Relaxed structures from a DFT study of these cases:
- a 2-atom Ni cluster on bare tetragonal W2N(001), of the β-Mo2N type
- a single Ni adatom on bare tetragonal W2N(001), of the β-Mo2N type
- a 3-atom Ni cluster on bare tetragonal W2N(001), of the β-Mo2N type
- a 4-atom Ni cluster on bare tetragonal W2N(001), of the β-Mo2N type
- a 5-atom Ni cluster on bare tetragonal W2N(001), of the β-Mo2N type
- a 6-atom Ni cluster on bare tetragonal W2N(001), of the β-Mo2N type

They can include metastable forms and reference structures, such as a clean host or a free molecule. Learned potentials proposed many of the starting structures, and made any amorphous part.

A slab (N32Ni4W64), relaxed in PBEsol with the first 48 atoms held:
100
Lattice="12.1025 0 0 0 12.1025 0 0 0 24.8" pbc="T T F"
W 3.026 0 2
W 9.077 0 2
W 0 3.026 2
W 6.051 3.026 2
W 3.026 6.051 2
W 9.077 6.051 2
W 0 9.077 2
W 6.051 9.077 2
N 4.538 1.513 2.143
N 10.59 1.513 2.143
N 1.513 4.538 2.143
N 7.564 4.538 2.143
N 4.538 7.564 2.143
N 10.59 7.564 2.143
N 1.513 10.59 2.143
N 7.564 10.59 2.143
W 0 0 2.286
W 6.051 0 2.286
W 3.026 3.026 2.286
W 9.077 3.026 2.286
W 0 6.051 2.286
W 6.051 6.051 2.286
W 3.026 9.077 2.286
W 9.077 9.077 2.286
W 1.513 1.513 3.96
W 7.564 1.513 3.96
W 4.538 4.538 3.96
W 10.59 4.538 3.96
W 1.513 7.564 3.96
W 7.564 7.564 3.96
W 4.538 10.59 3.96
W 10.59 10.59 3.96
N 3.026 0 4.103
N 9.077 0 4.103
N 0 3.026 4.103
N 6.051 3.026 4.103
N 3.026 6.051 4.103
N 9.077 6.051 4.103
N 0 9.077 4.103
N 6.051 9.077 4.103
W 4.538 1.513 4.246
W 10.59 1.513 4.246
W 1.513 4.538 4.246
W 7.564 4.538 4.246
W 4.538 7.564 4.246
W 10.59 7.564 4.246
W 1.513 10.59 4.246
W 7.564 10.59 4.246
N 1.517 1.521 6.046
N 10.596 4.55 6.047
N 7.528 1.524 6.07
W 3.025 3.048 6.087
W 9.075 3.06 6.098
N 4.537 4.538 6.051
W 0.045 6.041 6.085
W 6.046 6.048 6.119
N 1.529 7.545 6.05
N 7.561 7.559 6.067
W 3.02 9.059 6.114
N 4.522 10.583 6.071
N 10.599 10.567 6.097
W 0.039 12.094 6.104
W 5.983 0.032 6.162
W 9.149 9.013 6.2
W 3.025 0.031 6.294
W 9.046 0.037 6.264
W 6.06 3.031 6.321
W 0.055 3.079 6.278
W 3.045 6.039 6.324
W 9.046 6.006 6.287
W 5.96 9 6.313
W 0.026 9.09 6.338
W 7.554 10.562 7.798
W 1.514 1.623 8.034
W 10.604 1.57 7.99
W 1.528 4.534 7.969
W 4.554 4.512 8.045
W 7.547 4.513 7.951
W 10.672 4.507 8.036
W 4.524 7.563 7.984
W 1.49 10.588 8.014
W 4.454 1.443 8.072
W 7.764 1.649 8.09
W 7.543 7.427 8.127
W 1.465 7.585 8.074
W 4.38 10.612 8.141
W 10.669 10.958 8.119
W 10.485 7.338 8.165
N 0.135 0.158 8.317
N 3.052 3.065 8.329
N 9.148 3.152 8.338
N 0.072 5.999 8.291
N 6.006 6.01 8.346
N 3.013 9.024 8.307
Ni 11.837 9.117 9.079
Ni 9.127 9.35 9.158
Ni 6.373 12.091 9.209
N 4.544 0.005 9.365
N 9.023 7.5 9.383
Ni 8.835 11.922 9.373

A slab (N32Ni4W64, net moment 0.1 μB), relaxed in r2SCAN+rVV10 with the first 48 atoms held:
100
Lattice="12.1025 0 0 0 12.1025 0 0 0 24.8" pbc="T T F"
W 3.026 0 2
W 9.077 0 2
W 0 3.026 2
W 6.051 3.026 2
W 3.026 6.051 2
W 9.077 6.051 2
W 0 9.077 2
W 6.051 9.077 2
N 4.538 1.513 2.143
N 10.59 1.513 2.143
N 1.513 4.538 2.143
N 7.564 4.538 2.143
N 4.538 7.564 2.143
N 10.59 7.564 2.143
N 1.513 10.59 2.143
N 7.564 10.59 2.143
W 0 0 2.286
W 6.051 0 2.286
W 3.026 3.026 2.286
W 9.077 3.026 2.286
W 0 6.051 2.286
W 6.051 6.051 2.286
W 3.026 9.077 2.286
W 9.077 9.077 2.286
W 1.513 1.513 3.96
W 7.564 1.513 3.96
W 4.538 4.538 3.96
W 10.59 4.538 3.96
W 1.513 7.564 3.96
W 7.564 7.564 3.96
W 4.538 10.59 3.96
W 10.59 10.59 3.96
N 3.026 0 4.103
N 9.077 0 4.103
N 0 3.026 4.103
N 6.051 3.026 4.103
N 3.026 6.051 4.103
N 9.077 6.051 4.103
N 0 9.077 4.103
N 6.051 9.077 4.103
W 4.538 1.513 4.246
W 10.59 1.513 4.246
W 1.513 4.538 4.246
W 7.564 4.538 4.246
W 4.538 7.564 4.246
W 10.59 7.564 4.246
W 1.513 10.59 4.246
W 7.564 10.59 4.246
W 6.116 12.038 6.027
W 0.004 0.011 6.132
N 1.517 1.52 6.084
N 7.568 1.499 6.079
W 9.068 3.02 6.146
N 4.531 4.533 6.084
N 10.578 4.544 6.068
W 6.04 6.048 6.132
W 12.071 6.084 6.107
N 1.506 7.575 6.068
N 7.566 7.555 6.065
W 3.032 9.086 6.146
W 9.085 9.069 6.124
N 4.551 10.585 6.079
N 10.598 10.587 6.065
W 2.994 3.057 6.159
W 12.076 3.043 6.33
W 6.128 3.11 6.322
W 3.008 6.078 6.33
W 9.086 6.071 6.333
W 6.059 9.048 6.329
W 12.083 9.069 6.333
W 2.941 12.026 6.322
W 9.106 12.096 6.33
W 4.642 1.408 7.856
W 7.577 10.576 7.95
W 10.608 1.508 7.982
W 1.417 4.634 7.955
W 4.544 7.546 7.982
W 10.582 7.572 7.978
W 1.509 1.5 8.129
W 7.648 1.59 8.123
W 4.552 4.544 8.129
W 7.518 4.54 8.056
W 10.571 4.541 8.072
W 1.511 7.583 8.072
W 7.579 7.578 8.071
W 4.462 10.507 8.123
W 1.512 10.636 8.057
W 10.577 10.576 8.071
N 6.148 12.006 8.199
N 6.06 6.1 8.337
N 12.055 12.094 8.337
N 9.135 3.055 8.37
N 2.802 3.25 8.374
N 12.038 6.116 8.374
N 2.997 9.02 8.37
N 9.096 9.059 8.368
Ni 3.107 0.059 9.399
Ni 5.992 2.945 9.397
Ni 3.672 2.38 9.773
Ni 5.431 0.621 9.914

A slab (N32Ni4W64), relaxed in RPBE with the first 48 atoms held:
100
Lattice="12.1025 0 0 0 12.1025 0 0 0 24.8" pbc="T T F"
W 3.026 0 2
W 9.077 0 2
W 0 3.026 2
W 6.051 3.026 2
W 3.026 6.051 2
W 9.077 6.051 2
W 0 9.077 2
W 6.051 9.077 2
N 4.538 1.513 2.143
N 10.59 1.513 2.143
N 1.513 4.538 2.143
N 7.564 4.538 2.143
N 4.538 7.564 2.143
N 10.59 7.564 2.143
N 1.513 10.59 2.143
N 7.564 10.59 2.143
W 0 0 2.286
W 6.051 0 2.286
W 3.026 3.026 2.286
W 9.077 3.026 2.286
W 0 6.051 2.286
W 6.051 6.051 2.286
W 3.026 9.077 2.286
W 9.077 9.077 2.286
W 1.513 1.513 3.96
W 7.564 1.513 3.96
W 4.538 4.538 3.96
W 10.59 4.538 3.96
W 1.513 7.564 3.96
W 7.564 7.564 3.96
W 4.538 10.59 3.96
W 10.59 10.59 3.96
N 3.026 0 4.103
N 9.077 0 4.103
N 0 3.026 4.103
N 6.051 3.026 4.103
N 3.026 6.051 4.103
N 9.077 6.051 4.103
N 0 9.077 4.103
N 6.051 9.077 4.103
W 4.538 1.513 4.246
W 10.59 1.513 4.246
W 1.513 4.538 4.246
W 7.564 4.538 4.246
W 4.538 7.564 4.246
W 10.59 7.564 4.246
W 1.513 10.59 4.246
W 7.564 10.59 4.246
N 1.513 1.52 6.137
N 7.564 1.505 6.137
N 4.532 4.538 6.137
N 10.585 4.539 6.128
N 1.512 7.569 6.128
N 7.565 7.558 6.127
N 4.546 10.589 6.137
N 10.596 10.589 6.127
W 0.007 0.014 6.215
W 9.069 3.013 6.214
W 3 3.051 6.173
W 6.038 6.044 6.216
W 12.093 6.061 6.198
W 3.039 9.084 6.214
W 9.085 9.069 6.197
W 6.079 12.074 6.173
W 12.084 3.035 6.407
W 6.106 3.081 6.374
W 3.017 6.07 6.406
W 9.093 6.067 6.397
W 6.061 9.058 6.408
W 12.087 9.061 6.396
W 2.971 12.048 6.374
W 9.095 12.092 6.408
W 4.538 1.513 8.066
W 10.589 1.511 8.09
W 1.488 4.563 8.072
W 4.54 7.564 8.09
W 10.593 7.561 8.088
W 7.593 10.561 8.072
W 1.509 1.457 8.219
W 7.572 1.574 8.219
W 4.595 4.543 8.219
W 7.535 4.511 8.154
W 10.589 4.55 8.164
W 1.501 7.565 8.164
W 7.579 7.56 8.164
W 1.54 10.619 8.154
W 4.478 10.582 8.219
W 10.594 10.575 8.164
N 2.93 3.121 8.418
N 6.149 12.004 8.407
N 9.126 3.04 8.474
N 6.064 6.099 8.475
N 12.079 6.075 8.504
N 3.011 9.028 8.474
N 9.108 9.046 8.501
N 12.055 12.09 8.475
Ni 3.058 0.028 9.68
Ni 6.023 2.994 9.679
Ni 5.434 0.617 10.117
Ni 3.647 2.403 10.123

A slab (N32Ni4W64, net moment 1.3 μB), relaxed in r2SCAN+rVV10 with the first 48 atoms held:
100
Lattice="12.1025 0 0 0 12.1025 0 0 0 24.8" pbc="T T F"
W 3.026 0 2
W 9.077 0 2
W 0 3.026 2
W 6.051 3.026 2
W 3.026 6.051 2
W 9.077 6.051 2
W 0 9.077 2
W 6.051 9.077 2
N 4.538 1.513 2.143
N 10.59 1.513 2.143
N 1.513 4.538 2.143
N 7.564 4.538 2.143
N 4.538 7.564 2.143
N 10.59 7.564 2.143
N 1.513 10.59 2.143
N 7.564 10.59 2.143
W 0 0 2.286
W 6.051 0 2.286
W 3.026 3.026 2.286
W 9.077 3.026 2.286
W 0 6.051 2.286
W 6.051 6.051 2.286
W 3.026 9.077 2.286
W 9.077 9.077 2.286
W 1.513 1.513 3.96
W 7.564 1.513 3.96
W 4.538 4.538 3.96
W 10.59 4.538 3.96
W 1.513 7.564 3.96
W 7.564 7.564 3.96
W 4.538 10.59 3.96
W 10.59 10.59 3.96
N 3.026 0 4.103
N 9.077 0 4.103
N 0 3.026 4.103
N 6.051 3.026 4.103
N 3.026 6.051 4.103
N 9.077 6.051 4.103
N 0 9.077 4.103
N 6.051 9.077 4.103
W 4.538 1.513 4.246
W 10.59 1.513 4.246
W 1.513 4.538 4.246
W 7.564 4.538 4.246
W 4.538 7.564 4.246
W 10.59 7.564 4.246
W 1.513 10.59 4.246
W 7.564 10.59 4.246
W 6.039 0.004 6.127
N 1.52 1.504 6.074
N 7.57 1.519 6.072
W 3.029 3.014 6.128
W 9.073 3.033 6.133
N 4.545 4.545 6.072
N 10.599 4.552 6.1
W 6.059 6.049 6.133
W 12.099 6.043 6.056
N 1.513 7.566 6.065
N 7.578 7.573 6.099
W 3.019 9.076 6.147
W 9.07 9.073 6.059
N 4.529 10.597 6.074
N 10.591 10.589 6.066
W 12.101 12.096 6.147
W 3.038 0.013 6.345
W 0.024 3.016 6.333
W 6.011 2.986 6.324
W 3.019 6.049 6.33
W 0.053 9.13 6.306
W 6.042 9.101 6.333
W 9.074 12.095 6.33
W 9.041 6.015 6.386
W 4.543 1.518 7.986
W 10.599 1.506 7.966
W 1.529 4.53 7.964
W 7.547 4.522 8.036
W 4.534 7.573 7.966
W 10.671 7.641 7.986
W 1.53 10.608 7.972
W 7.553 10.608 7.964
W 1.506 1.527 8.08
W 7.548 1.479 8.072
W 10.511 4.37 8.147
W 4.504 4.523 8.072
W 7.4 7.488 8.146
W 1.537 7.63 8.079
W 4.552 10.583 8.08
W 10.654 10.61 8.079
N 0.109 6.009 8.176
N 9.029 9.187 8.18
N 0.028 0.019 8.381
N 6.017 0.009 8.369
N 9.027 2.927 8.358
N 3.033 2.993 8.369
N 5.954 6.003 8.357
N 3.046 9.107 8.382
Ni 9.028 6.002 9.344
Ni 11.338 6.176 9.836
Ni 9.216 8.311 9.836
Ni 9.736 6.705 11.374

A slab (N32Ni4W64, net moment 1 μB), relaxed in RPBE with the first 48 atoms held:
100
Lattice="12.1025 0 0 0 12.1025 0 0 0 24.8" pbc="T T F"
W 3.026 0 2
W 9.077 0 2
W 0 3.026 2
W 6.051 3.026 2
W 3.026 6.051 2
W 9.077 6.051 2
W 0 9.077 2
W 6.051 9.077 2
N 4.538 1.513 2.143
N 10.59 1.513 2.143
N 1.513 4.538 2.143
N 7.564 4.538 2.143
N 4.538 7.564 2.143
N 10.59 7.564 2.143
N 1.513 10.59 2.143
N 7.564 10.59 2.143
W 0 0 2.286
W 6.051 0 2.286
W 3.026 3.026 2.286
W 9.077 3.026 2.286
W 0 6.051 2.286
W 6.051 6.051 2.286
W 3.026 9.077 2.286
W 9.077 9.077 2.286
W 1.513 1.513 3.96
W 7.564 1.513 3.96
W 4.538 4.538 3.96
W 10.59 4.538 3.96
W 1.513 7.564 3.96
W 7.564 7.564 3.96
W 4.538 10.59 3.96
W 10.59 10.59 3.96
N 3.026 0 4.103
N 9.077 0 4.103
N 0 3.026 4.103
N 6.051 3.026 4.103
N 3.026 6.051 4.103
N 9.077 6.051 4.103
N 0 9.077 4.103
N 6.051 9.077 4.103
W 4.538 1.513 4.246
W 10.59 1.513 4.246
W 1.513 4.538 4.246
W 7.564 4.538 4.246
W 4.538 7.564 4.246
W 10.59 7.564 4.246
W 1.513 10.59 4.246
W 7.564 10.59 4.246
N 1.514 1.506 6.136
N 7.57 1.514 6.132
N 4.54 4.544 6.132
N 10.595 4.542 6.141
N 1.51 7.561 6.132
N 7.568 7.569 6.14
N 4.531 10.591 6.136
N 10.586 10.586 6.132
W 6.046 0 6.204
W 3.026 3.021 6.204
W 9.091 3.028 6.213
W 0.008 6.033 6.181
W 6.053 6.066 6.213
W 3.023 9.069 6.22
W 9.059 9.085 6.181
W 12.095 12.1 6.22
W 9.083 0.007 6.412
W 0.006 3.008 6.411
W 6.026 3.001 6.391
W 9.035 6.009 6.406
W 3.033 6.058 6.412
W 0.046 9.123 6.383
W 6.034 9.083 6.411
W 3.021 12.098 6.415
W 10.614 7.587 8.023
W 4.545 1.519 8.082
W 10.594 1.518 8.093
W 1.54 4.508 8.08
W 4.544 7.569 8.093
W 1.516 10.593 8.09
W 7.534 10.618 8.08
W 1.511 1.519 8.175
W 7.54 1.508 8.167
W 4.533 4.514 8.167
W 7.572 4.547 8.158
W 10.541 4.508 8.227
W 7.535 7.517 8.227
W 1.529 7.605 8.186
W 4.545 10.588 8.174
W 10.631 10.605 8.186
N 0.106 5.983 8.422
N 9.007 9.183 8.424
N 0.022 0.013 8.508
N 6.021 0.02 8.507
N 3.045 2.996 8.507
N 9.062 2.964 8.465
N 5.99 6.037 8.464
N 3.039 9.1 8.508
Ni 9.015 5.99 9.663
Ni 11.405 6.52 10.087
Ni 9.55 8.381 10.086
Ni 9.768 6.744 11.727

A slab (N32Ni5W64), relaxed in PBEsol with the first 48 atoms held:
101
Lattice="12.1025 0 0 0 12.1025 0 0 0 24.8" pbc="T T F"
W 3.026 0 2
W 9.077 0 2
W 0 3.026 2
W 6.051 3.026 2
W 3.026 6.051 2
W 9.077 6.051 2
W 0 9.077 2
W 6.051 9.077 2
N 4.538 1.513 2.143
N 10.59 1.513 2.143
N 1.513 4.538 2.143
N 7.564 4.538 2.143
N 4.538 7.564 2.143
N 10.59 7.564 2.143
N 1.513 10.59 2.143
N 7.564 10.59 2.143
W 0 0 2.286
W 6.051 0 2.286
W 3.026 3.026 2.286
W 9.077 3.026 2.286
W 0 6.051 2.286
W 6.051 6.051 2.286
W 3.026 9.077 2.286
W 9.077 9.077 2.286
W 1.513 1.513 3.96
W 7.564 1.513 3.96
W 4.538 4.538 3.96
W 10.59 4.538 3.96
W 1.513 7.564 3.96
W 7.564 7.564 3.96
W 4.538 10.59 3.96
W 10.59 10.59 3.96
N 3.026 0 4.103
N 9.077 0 4.103
N 0 3.026 4.103
N 6.051 3.026 4.103
N 3.026 6.051 4.103
N 9.077 6.051 4.103
N 0 9.077 4.103
N 6.051 9.077 4.103
W 4.538 1.513 4.246
W 10.59 1.513 4.246
W 1.513 4.538 4.246
W 7.564 4.538 4.246
W 4.538 7.564 4.246
W 10.59 7.564 4.246
W 1.513 10.59 4.246
W 7.564 10.59 4.246
W 9.077 3.026 5.916
N 1.522 1.501 6.07
N 7.566 1.515 6.081
W 3.026 3.025 6.112
N 4.529 4.55 6.071
N 10.588 4.537 6.081
W 0.011 6.062 6.128
W 5.999 6.104 6.12
N 1.515 7.566 6.058
N 7.552 7.573 6.07
W 3.026 9.077 6.116
W 9.077 9.077 6.111
N 4.536 10.587 6.058
N 10.601 10.58 6.07
W 0.053 12.05 6.12
W 6.041 12.092 6.128
W 5.996 2.972 6.28
W 0.056 3.079 6.28
W 3.043 6.076 6.322
W 9.13 6.107 6.28
W 0.025 9.094 6.322
W 6.026 9.06 6.322
W 9.023 12.047 6.28
W 3.009 12.078 6.322
N 9.076 3.025 7.909
W 10.592 1.51 8.018
W 4.572 1.578 8.032
W 1.479 4.473 8.032
W 7.561 4.541 8.018
W 10.524 7.53 8.032
W 4.529 7.573 7.987
W 1.522 10.58 7.987
W 7.629 10.623 8.032
W 7.452 1.401 8.138
W 1.407 1.573 8.089
W 4.645 4.479 8.089
W 10.701 4.651 8.138
W 7.623 7.458 8.089
W 1.529 7.581 8.054
W 4.522 10.573 8.054
W 10.53 10.696 8.089
N 3.026 3.026 8.262
N 0.073 6.125 8.322
N 5.989 6.114 8.297
N 9.077 9.077 8.261
N 0.062 12.04 8.297
N 5.978 12.029 8.323
N 3.026 9.077 8.351
Ni 9.128 0.308 9.541
Ni 11.794 2.975 9.541
Ni 6.359 3.076 9.541
Ni 9.026 5.744 9.54
Ni 9.079 3.026 9.735

A slab (N32Ni5W64, net moment 1.1 μB), relaxed in PBEsol with the first 48 atoms held:
101
Lattice="12.1025 0 0 0 12.1025 0 0 0 24.8" pbc="T T F"
W 3.026 0 2
W 9.077 0 2
W 0 3.026 2
W 6.051 3.026 2
W 3.026 6.051 2
W 9.077 6.051 2
W 0 9.077 2
W 6.051 9.077 2
N 4.538 1.513 2.143
N 10.59 1.513 2.143
N 1.513 4.538 2.143
N 7.564 4.538 2.143
N 4.538 7.564 2.143
N 10.59 7.564 2.143
N 1.513 10.59 2.143
N 7.564 10.59 2.143
W 0 0 2.286
W 6.051 0 2.286
W 3.026 3.026 2.286
W 9.077 3.026 2.286
W 0 6.051 2.286
W 6.051 6.051 2.286
W 3.026 9.077 2.286
W 9.077 9.077 2.286
W 1.513 1.513 3.96
W 7.564 1.513 3.96
W 4.538 4.538 3.96
W 10.59 4.538 3.96
W 1.513 7.564 3.96
W 7.564 7.564 3.96
W 4.538 10.59 3.96
W 10.59 10.59 3.96
N 3.026 0 4.103
N 9.077 0 4.103
N 0 3.026 4.103
N 6.051 3.026 4.103
N 3.026 6.051 4.103
N 9.077 6.051 4.103
N 0 9.077 4.103
N 6.051 9.077 4.103
W 4.538 1.513 4.246
W 10.59 1.513 4.246
W 1.513 4.538 4.246
W 7.564 4.538 4.246
W 4.538 7.564 4.246
W 10.59 7.564 4.246
W 1.513 10.59 4.246
W 7.564 10.59 4.246
W 0.025 6.027 5.979
W 9.053 9.101 5.98
W 6.028 0.023 6.125
N 1.518 1.505 6.067
N 7.559 1.521 6.067
W 3.048 3.003 6.125
W 9.078 3.034 6.148
N 4.546 4.533 6.067
N 10.6 4.537 6.086
W 6.059 6.052 6.149
N 1.515 7.554 6.086
N 7.562 7.574 6.086
W 3.018 9.076 6.148
N 4.53 10.595 6.067
N 10.579 10.591 6.086
W -0.001 12.095 6.148
W 3.046 0.021 6.322
W 9.076 0.016 6.32
W 0.001 3.01 6.32
W 6.031 3.005 6.322
W 9.02 5.994 6.288
W 3.041 6.05 6.32
W 0.057 9.134 6.288
W 6.035 9.078 6.32
W 1.535 4.516 7.95
W 7.54 10.613 7.949
W 4.538 1.513 7.991
W 10.589 1.513 7.979
W 7.616 4.59 8.049
N 0.093 5.957 8.019
W 4.538 7.564 7.979
W 10.59 7.563 8.012
N 8.981 9.172 8.02
W 1.461 10.538 8.049
W 1.517 1.525 8.063
W 7.559 1.5 8.063
W 4.527 4.534 8.063
W 10.483 4.527 8.126
W 7.552 7.458 8.126
W 1.525 7.671 8.126
W 4.551 10.595 8.063
W 10.696 10.602 8.126
N 6.022 0.03 8.348
N 3.054 2.997 8.347
N 0.025 0.053 8.351
N 9.052 2.973 8.351
N 5.999 6.027 8.351
N 3.079 9.101 8.351
Ni 9.252 6.226 9.612
Ni 11.93 8.903 9.611
Ni 11.833 6.33 9.783
Ni 9.357 8.804 9.782
Ni 10.59 7.562 11.165

A slab (N32Ni5W64), relaxed in PBEsol with the first 48 atoms held:
101
Lattice="12.1025 0 0 0 12.1025 0 0 0 24.8" pbc="T T F"
W 3.026 0 2
W 9.077 0 2
W 0 3.026 2
W 6.051 3.026 2
W 3.026 6.051 2
W 9.077 6.051 2
W 0 9.077 2
W 6.051 9.077 2
N 4.538 1.513 2.143
N 10.59 1.513 2.143
N 1.513 4.538 2.143
N 7.564 4.538 2.143
N 4.538 7.564 2.143
N 10.59 7.564 2.143
N 1.513 10.59 2.143
N 7.564 10.59 2.143
W 0 0 2.286
W 6.051 0 2.286
W 3.026 3.026 2.286
W 9.077 3.026 2.286
W 0 6.051 2.286
W 6.051 6.051 2.286
W 3.026 9.077 2.286
W 9.077 9.077 2.286
W 1.513 1.513 3.96
W 7.564 1.513 3.96
W 4.538 4.538 3.96
W 10.59 4.538 3.96
W 1.513 7.564 3.96
W 7.564 7.564 3.96
W 4.538 10.59 3.96
W 10.59 10.59 3.96
N 3.026 0 4.103
N 9.077 0 4.103
N 0 3.026 4.103
N 6.051 3.026 4.103
N 3.026 6.051 4.103
N 9.077 6.051 4.103
N 0 9.077 4.103
N 6.051 9.077 4.103
W 4.538 1.513 4.246
W 10.59 1.513 4.246
W 1.513 4.538 4.246
W 7.564 4.538 4.246
W 4.538 7.564 4.246
W 10.59 7.564 4.246
W 1.513 10.59 4.246
W 7.564 10.59 4.246
W 6.058 0.007 5.958
N 1.504 1.524 6.068
N 7.56 1.51 6.109
W 9.098 3.047 6.117
W 2.988 3.071 6.114
N 4.53 4.548 6.064
N 10.595 4.544 6.058
W 0.002 6.053 6.107
W 6.048 6.051 6.099
N 1.509 7.56 6.056
N 7.575 7.556 6.067
W 9.123 9.039 6.114
W 3.018 9.07 6.131
N 4.533 10.585 6.072
N 10.599 10.581 6.064
W 0 12.099 6.099
W 9.118 0.039 6.305
W 0.022 3.052 6.313
W 6.091 3.066 6.307
W 2.995 6.035 6.315
W 9.103 6.073 6.313
W 6 9.024 6.272
W 12.086 9.046 6.315
W 2.973 12.051 6.272
W 4.489 1.46 8.034
W 10.625 1.463 8.024
W 1.501 4.543 7.979
W 7.516 4.574 8.025
W 1.494 7.546 8.049
W 4.589 7.592 8.021
W 10.595 7.553 7.979
W 7.513 10.542 8.034
W 1.541 10.64 8.021
N 5.928 11.98 7.958
W 1.616 1.469 8.084
W 4.571 4.462 8.084
W 10.618 4.567 8.051
W 7.52 7.668 8.084
W 4.413 10.464 8.12
W 10.511 10.623 8.084
W 7.775 1.717 8.154
N 2.972 3.09 8.293
N 9.19 3.138 8.329
N 0.005 6.057 8.35
N 6.045 6.063 8.252
N 2.932 8.983 8.336
N 9.141 9.023 8.293
N 0.012 12.096 8.251
Ni 6.015 2.813 9.391
Ni 8.864 12.063 9.402
Ni 3.228 0.021 9.555
Ni 6.074 9.281 9.555
Ni 6.358 0.307 9.682

A slab (N32Ni5W64), relaxed in PBEsol with the first 48 atoms held:
101
Lattice="12.1025 0 0 0 12.1025 0 0 0 24.8" pbc="T T F"
W 3.026 0 2
W 9.077 0 2
W 0 3.026 2
W 6.051 3.026 2
W 3.026 6.051 2
W 9.077 6.051 2
W 0 9.077 2
W 6.051 9.077 2
N 4.538 1.513 2.143
N 10.59 1.513 2.143
N 1.513 4.538 2.143
N 7.564 4.538 2.143
N 4.538 7.564 2.143
N 10.59 7.564 2.143
N 1.513 10.59 2.143
N 7.564 10.59 2.143
W 0 0 2.286
W 6.051 0 2.286
W 3.026 3.026 2.286
W 9.077 3.026 2.286
W 0 6.051 2.286
W 6.051 6.051 2.286
W 3.026 9.077 2.286
W 9.077 9.077 2.286
W 1.513 1.513 3.96
W 7.564 1.513 3.96
W 4.538 4.538 3.96
W 10.59 4.538 3.96
W 1.513 7.564 3.96
W 7.564 7.564 3.96
W 4.538 10.59 3.96
W 10.59 10.59 3.96
N 3.026 0 4.103
N 9.077 0 4.103
N 0 3.026 4.103
N 6.051 3.026 4.103
N 3.026 6.051 4.103
N 9.077 6.051 4.103
N 0 9.077 4.103
N 6.051 9.077 4.103
W 4.538 1.513 4.246
W 10.59 1.513 4.246
W 1.513 4.538 4.246
W 7.564 4.538 4.246
W 4.538 7.564 4.246
W 10.59 7.564 4.246
W 1.513 10.59 4.246
W 7.564 10.59 4.246
W 0.007 0.006 5.949
N 1.51 1.509 6.105
N 7.557 1.523 6.068
W 3.046 3.044 6.118
W 9.035 3.074 6.117
N 4.544 4.543 6.058
N 10.581 4.546 6.065
W 6.054 6.052 6.107
W 12.1 6.051 6.098
N 1.524 7.555 6.069
N 7.561 7.56 6.056
W 3.075 9.034 6.118
W 9.07 9.069 6.13
N 4.548 10.579 6.066
N 10.586 10.584 6.073
W 6.053 12.099 6.097
W 3.069 0.041 6.3
W 6.072 3.05 6.314
W 0.043 3.067 6.302
W 9.049 6.036 6.316
W 3.051 6.071 6.315
W 6.037 9.048 6.317
W 12.052 9.022 6.274
W 9.024 12.049 6.274
N 11.994 11.991 7.946
W 4.562 1.455 8.024
W 10.549 1.468 8.03
W 7.551 4.544 7.981
W 1.458 4.562 8.025
W 7.549 7.545 8.049
W 4.547 7.55 7.981
W 10.645 7.594 8.022
W 1.471 10.551 8.031
W 7.596 10.643 8.022
W 7.671 1.468 8.085
W 10.625 4.452 8.084
W 4.562 4.56 8.052
W 1.47 7.669 8.085
W 10.469 10.467 8.123
W 4.448 10.626 8.086
W 1.709 1.699 8.154
N 12.096 6.06 8.248
N 6.063 12.094 8.247
N 3.13 3.127 8.328
N 9.022 3.089 8.297
N 6.056 6.054 8.347
N 3.091 9.019 8.298
N 8.987 8.984 8.335
Ni 12.066 2.8 9.417
Ni 2.795 12.06 9.435
Ni 9.307 0.032 9.556
Ni 0.031 9.304 9.553
Ni 0.27 0.275 9.693

A slab (N32Ni5W64, net moment 1.3 μB), relaxed in PBEsol with the first 48 atoms held:
101
Lattice="12.1025 0 0 0 12.1025 0 0 0 24.8" pbc="T T F"
W 3.026 0 2
W 9.077 0 2
W 0 3.026 2
W 6.051 3.026 2
W 3.026 6.051 2
W 9.077 6.051 2
W 0 9.077 2
W 6.051 9.077 2
N 4.538 1.513 2.143
N 10.59 1.513 2.143
N 1.513 4.538 2.143
N 7.564 4.538 2.143
N 4.538 7.564 2.143
N 10.59 7.564 2.143
N 1.513 10.59 2.143
N 7.564 10.59 2.143
W 0 0 2.286
W 6.051 0 2.286
W 3.026 3.026 2.286
W 9.077 3.026 2.286
W 0 6.051 2.286
W 6.051 6.051 2.286
W 3.026 9.077 2.286
W 9.077 9.077 2.286
W 1.513 1.513 3.96
W 7.564 1.513 3.96
W 4.538 4.538 3.96
W 10.59 4.538 3.96
W 1.513 7.564 3.96
W 7.564 7.564 3.96
W 4.538 10.59 3.96
W 10.59 10.59 3.96
N 3.026 0 4.103
N 9.077 0 4.103
N 0 3.026 4.103
N 6.051 3.026 4.103
N 3.026 6.051 4.103
N 9.077 6.051 4.103
N 0 9.077 4.103
N 6.051 9.077 4.103
W 4.538 1.513 4.246
W 10.59 1.513 4.246
W 1.513 4.538 4.246
W 7.564 4.538 4.246
W 4.538 7.564 4.246
W 10.59 7.564 4.246
W 1.513 10.59 4.246
W 7.564 10.59 4.246
W 0.022 6.03 5.977
W 9.056 9.098 5.978
W 6.03 0.021 6.119
N 1.517 1.505 6.068
N 7.559 1.521 6.068
W 3.046 3.005 6.119
W 9.077 3.035 6.15
N 4.546 4.534 6.068
N 10.601 4.537 6.087
N 1.514 7.553 6.088
N 7.563 7.575 6.087
W 3.016 9.077 6.149
N 4.531 10.595 6.068
N 10.579 10.591 6.088
W 0 12.093 6.15
W 6.061 6.052 6.15
W 3.044 0.019 6.322
W 9.075 0.015 6.321
W 0.002 3.01 6.321
W 6.033 3.007 6.322
W 3.041 6.049 6.321
W 9.022 5.996 6.288
W 0.055 9.132 6.289
W 6.036 9.079 6.321
W 1.535 4.516 7.947
W 7.541 10.613 7.946
W 4.538 1.513 7.986
W 10.589 1.513 7.972
W 7.614 4.589 8.041
N 0.096 5.954 8.016
W 4.539 7.564 7.972
W 10.591 7.563 8.024
N 8.978 9.174 8.017
W 1.462 10.539 8.041
W 1.517 1.523 8.062
W 7.559 1.502 8.062
W 4.528 4.534 8.062
W 10.483 4.526 8.126
W 7.552 7.457 8.126
W 1.526 7.671 8.127
W 4.549 10.595 8.062
W 10.697 10.602 8.127
N 6.021 0.031 8.343
N 3.055 2.996 8.343
N 0.024 0.053 8.356
N 9.053 2.973 8.356
N 5.998 6.028 8.356
N 3.079 9.101 8.356
Ni 9.249 6.223 9.611
Ni 11.932 8.906 9.611
Ni 11.838 6.324 9.781
Ni 9.352 8.809 9.78
Ni 10.589 7.561 11.146
